Relaxed structures from a DFT study of a free-standing (010) film of 10 cation layers cut from β (C2/m) Ga2O3; indexed on a 12.2 × 3.0 × 5.8 Å cell, at +2% biaxial strain, bare

They can include metastable forms, forms that only their symmetry keeps from distorting, and reference structures, such as a clean host or a free molecule. Many lattices were held, and may come from another functional. Learned potentials proposed many of the starting structures, and made any amorphous part.

A bulk crystal (Ga2O3), relaxed in r2SCAN+rVV10 with the lattice of the film's plane held:
{"group": "C2/m", "cell": {"a": 12.491, "b": 3.008, "c": 5.929, "beta": 103.77}, "sites": [["Ga", "4i", 0.092, 0, 0.7963], ["Ga", "4i", 0.1577, 0.5, 0.3167], ["O", "4i", 0.004, 0.5, 0.7428], ["O", "4i", 0.163, 0, 0.1097], ["O", "4i", 0.1739, 0, 0.5647]]}

A film (40 Ga and 60 O atoms), relaxed in r2SCAN+rVV10:
100
Lattice="5.9294 0 0 2.9555 12.1321 0 0 0 30.4" pbc="T T F"
O 4.12 4.283 6.985
O 4.736 7.851 6.984
Ga 4.428 6.067 7.315
O 2.61 1.862 8.514
Ga 3.157 3.932 8.492
O 2.928 5.966 8.51
O 5.925 6.17 8.513
Ga 5.695 8.204 8.493
O 6.243 10.277 8.513
Ga 2.95 0.004 8.746
Ga 5.95 4.969 9.845
Ga 2.902 7.167 9.842
O 4.423 0.008 9.918
O 1.611 3.889 9.863
O 7.241 8.248 9.862
O 4.431 12.131 9.918
O 4.362 3.954 10.014
O 4.489 8.182 10.014
Ga 1.526 1.941 10.09
Ga 7.326 10.196 10.089
Ga 4.485 1.129 11.378
O 6.118 1.994 11.447
O 5.969 6.007 11.417
O 2.882 6.129 11.415
O 2.733 10.144 11.446
Ga 4.366 11.01 11.377
O 2.875 2.122 11.511
Ga 3.094 4.194 11.459
Ga 5.757 7.944 11.459
O 5.976 10.016 11.51
O 4.39 0.068 12.914
O 1.623 3.965 12.932
Ga 5.94 4.961 12.934
Ga 2.911 7.175 12.932
O 7.228 8.172 12.931
O 4.461 12.069 12.914
Ga 1.423 1.903 12.981
O 4.289 4.111 12.974
O 4.562 8.026 12.974
Ga 7.428 10.234 12.98
Ga 4.436 1.116 14.432
O 6.084 1.978 14.445
Ga 3.021 4.166 14.446
Ga 5.83 7.971 14.445
O 2.766 10.159 14.445
Ga 4.414 11.02 14.432
O 2.819 2.11 14.459
O 5.972 6.014 14.457
O 2.878 6.123 14.455
O 6.031 10.026 14.458
O 4.366 0.057 15.945
O 1.589 3.961 15.943
O 7.261 8.177 15.942
O 4.485 12.08 15.944
Ga 1.388 1.905 15.955
O 4.253 4.094 15.955
Ga 5.902 4.954 15.969
Ga 2.949 7.182 15.967
O 4.597 8.044 15.955
Ga 7.463 10.232 15.955
O 6.049 1.96 17.426
Ga 2.986 4.169 17.42
Ga 5.865 7.969 17.419
O 2.802 10.177 17.426
Ga 4.399 1.11 17.467
O 2.786 2.106 17.469
O 5.948 6.004 17.486
O 2.904 6.134 17.486
O 6.066 10.031 17.468
Ga 4.453 11.027 17.466
Ga 1.315 1.878 18.941
O 1.534 3.95 18.89
O 7.318 8.189 18.889
Ga 7.537 10.26 18.941
O 4.37 0.064 18.985
O 4.221 4.078 18.954
Ga 5.853 4.945 19.024
Ga 2.998 7.195 19.022
O 4.632 8.06 18.954
O 4.482 12.074 18.983
Ga 2.884 4.131 20.311
Ga 5.969 8.008 20.311
O 5.977 2.117 20.386
O 2.876 10.022 20.386
O 2.799 2.183 20.538
O 2.936 6.074 20.482
O 5.919 6.065 20.483
O 6.054 9.956 20.538
Ga 4.389 1.102 20.558
Ga 4.463 11.036 20.556
Ga 7.394 6.071 21.654
O 1.483 0.106 21.887
Ga 1.254 2.139 21.907
O 1.802 4.212 21.887
O 7.053 7.929 21.887
Ga 7.599 10 21.907
O 7.371 12.033 21.89
Ga 5.915 0.003 23.085
O 6.223 1.787 23.416
O 2.633 10.351 23.415

A film (40 Ga and 60 O atoms), relaxed in r2SCAN+rVV10:
100
Lattice="5.9294 0 0 2.9555 12.1321 0 0 0 30.5" pbc="T T F"
O 4.11 4.276 7.034
O 4.727 7.844 7.014
Ga 4.414 6.061 7.355
Ga 3.14 3.928 8.54
O 2.908 5.966 8.543
Ga 5.68 8.198 8.526
O 6.223 10.301 8.545
O 2.589 1.884 8.564
O 5.905 6.17 8.56
Ga 2.929 0.027 8.79
O 1.589 3.898 9.915
Ga 5.927 4.969 9.893
Ga 2.879 7.167 9.874
O 7.219 8.257 9.891
O 1.449 0.019 9.954
O 4.396 0.028 9.969
O 4.468 8.185 10.042
Ga 1.505 1.957 10.149
O 4.34 3.958 10.067
Ga 7.304 10.212 10.113
Ga 4.466 1.15 11.43
O 2.859 6.131 11.447
Ga 4.346 11.028 11.41
O 6.098 2.012 11.509
Ga 3.073 4.196 11.519
O 5.945 6.009 11.463
Ga 5.736 7.946 11.483
O 5.954 10.029 11.538
O 2.714 10.159 11.468
O 2.854 2.136 11.564
O 4.443 12.094 12.944
O 4.375 0.091 12.968
O 1.6 3.97 12.992
O 4.265 4.111 13.035
Ga 5.915 4.958 12.981
Ga 2.887 7.172 12.964
O 4.537 8.027 12.993
O 7.207 8.178 12.955
Ga 7.406 10.255 12.99
Ga 1.4 1.927 13.054
Ga 5.811 7.963 14.447
O 2.757 10.181 14.444
Ga 4.421 1.146 14.488
O 6.072 1.998 14.534
O 2.801 2.126 14.519
Ga 3.004 4.159 14.53
O 5.947 6.006 14.504
O 2.849 6.112 14.481
O 6.013 10.047 14.469
Ga 4.401 11.051 14.459
O 4.561 8.039 15.938
O 7.242 8.183 15.934
Ga 7.445 10.259 15.918
O 4.372 0.086 16.004
O 1.56 3.954 16.039
O 4.219 4.088 16.044
Ga 5.867 4.939 16.018
Ga 2.918 7.165 15.988
O 4.482 12.115 15.972
Ga 1.374 1.934 16.07
Ga 5.834 7.956 17.367
O 6.047 10.05 17.419
O 2.818 10.185 17.373
Ga 4.413 1.138 17.538
O 2.796 2.106 17.546
O 5.928 6.014 17.518
O 2.864 6.119 17.507
Ga 4.448 11.071 17.482
O 6.082 1.933 17.606
Ga 2.959 4.149 17.581
O 7.293 8.198 18.829
Ga 7.508 10.221 18.795
O 4.564 8.128 18.871
O 4.214 4.125 19.044
Ga 2.975 7.179 19.018
O 7.313 12.13 19.021
O 1.498 3.925 19.072
Ga 5.859 4.958 19.069
O 4.444 12.059 19.055
Ga 1.379 1.92 19.169
Ga 5.901 8.053 20.188
O 2.815 9.929 20.31
O 6.012 9.984 20.343
O 5.95 6.218 20.445
O 2.822 2.106 20.504
O 2.978 6.191 20.549
Ga 4.381 10.923 20.504
Ga 4.253 0.976 20.602
Ga 3.186 4.073 20.728
O 5.986 1.768 20.757
Ga 7.41 6.256 21.6
Ga 7.427 10.011 21.634
O 4.529 4.138 21.943
O 6.987 8.15 21.89
O 1.631 4.454 21.993
O 7.569 11.845 22.04
Ga 6.072 3.32 22.195
O 4.519 11.429 22.221
Ga 0.388 0.599 22.509
O 6.306 2.062 23.486
